Relaxed structures: Zn0.5Cd0.5Se/CdS on InP(001)

Each layer is strained to the substrate's lattice, and an alloy is one quasirandom cell.

A superlattice of the two layers (Cd36S24Se24Zn12), relaxed in r2SCAN:
96
Lattice="8.3226 0 0 0 8.3226 0 0 0 35.0888" pbc="T T T"
Zn 0.026 0.026 0.775
Cd 4.13 0.017 0.809
Cd 0.03 4.145 0.783
Cd 4.13 4.143 0.801
Se 6.365 0.105 2.21
Se 6.247 4.065 2.35
Se 1.952 8.32 2.306
Se 2.075 4.17 2.443
Zn 2.044 2.046 3.705
Zn 6.284 2.044 3.71
Zn 2.044 6.283 3.724
Cd 6.292 6.291 3.748
Se 4.16 1.959 4.987
Se 0.006 2.079 5.112
Se 4.042 6.354 5.126
Se 0.133 6.242 5.252
Zn 0.038 0.04 6.514
Zn 4.123 0.04 6.509
Zn 0.037 4.119 6.521
Cd 4.114 4.111 6.523
Se 6.243 0.006 7.778
Se 2.08 0.125 7.908
Se 6.358 4.163 7.913
Se 1.954 4.048 8.045
Zn 2.046 2.04 9.444
Cd 2.035 6.295 9.438
Cd 6.299 2.035 9.46
Cd 6.297 6.297 9.451
Se 4.049 2.071 10.836
Se 0.133 1.94 10.985
Se 4.162 6.243 10.976
Se 0.008 6.364 11.126
Zn 0.045 0.036 12.543
Cd 4.108 0.044 12.519
Cd 0.048 4.107 12.491
Cd 4.101 4.107 12.498
Se 6.341 0.134 13.928
Se 6.237 4.032 14.02
Se 1.976 0.006 14.081
Se 2.073 4.156 14.172
Zn 6.259 2.056 15.448
Cd 6.257 6.271 15.403
Zn 2.059 2.058 15.476
Zn 2.057 6.265 15.457
Se 4.167 2.056 16.774
Se 8.311 2.072 16.819
Se 0.093 6.247 16.905
Se 4.06 6.257 16.859
Cd 4.144 4.132 18.412
Cd 0.009 0.026 18.477
Cd 4.145 0.023 18.457
Cd 0.009 4.131 18.462
S 2.084 0.017 19.941
S 6.233 0.003 19.908
S 2.091 4.141 19.919
S 6.224 4.154 19.885
Cd 2.083 2.085 21.404
Cd 6.236 2.085 21.37
Cd 2.083 6.234 21.364
Cd 6.236 6.234 21.356
S 4.17 2.082 22.844
S 8.311 2.082 22.836
S 4.162 6.24 22.825
S 8.318 6.239 22.817
Cd 4.162 4.167 24.291
Cd 8.32 4.166 24.288
Cd 4.162 8.317 24.29
Cd 8.32 8.317 24.286
S 2.08 0 25.746
S 6.241 0 25.749
S 2.08 4.162 25.742
S 6.241 4.162 25.745
Cd 2.085 2.084 27.205
Cd 6.238 2.084 27.204
Cd 2.086 6.24 27.203
Cd 6.238 6.24 27.202
S 8.321 6.236 28.648
S 4.163 2.095 28.674
S 8.322 2.088 28.656
S 4.164 6.229 28.667
Cd 8.318 4.166 30.117
Cd 4.169 8.319 30.107
Cd 8.318 8.32 30.095
Cd 4.168 4.166 30.158
S 2.077 8.309 31.541
S 2.062 4.179 31.593
S 6.264 4.169 31.615
S 6.249 8.316 31.563
Cd 2.056 2.06 32.992
Cd 6.278 2.059 33.038
Cd 2.051 6.267 33.05
Cd 6.275 6.266 33.064
S 4.147 2.081 34.419
S 0.028 1.963 34.523
S 4.158 6.242 34.467
S 0.007 6.365 34.574
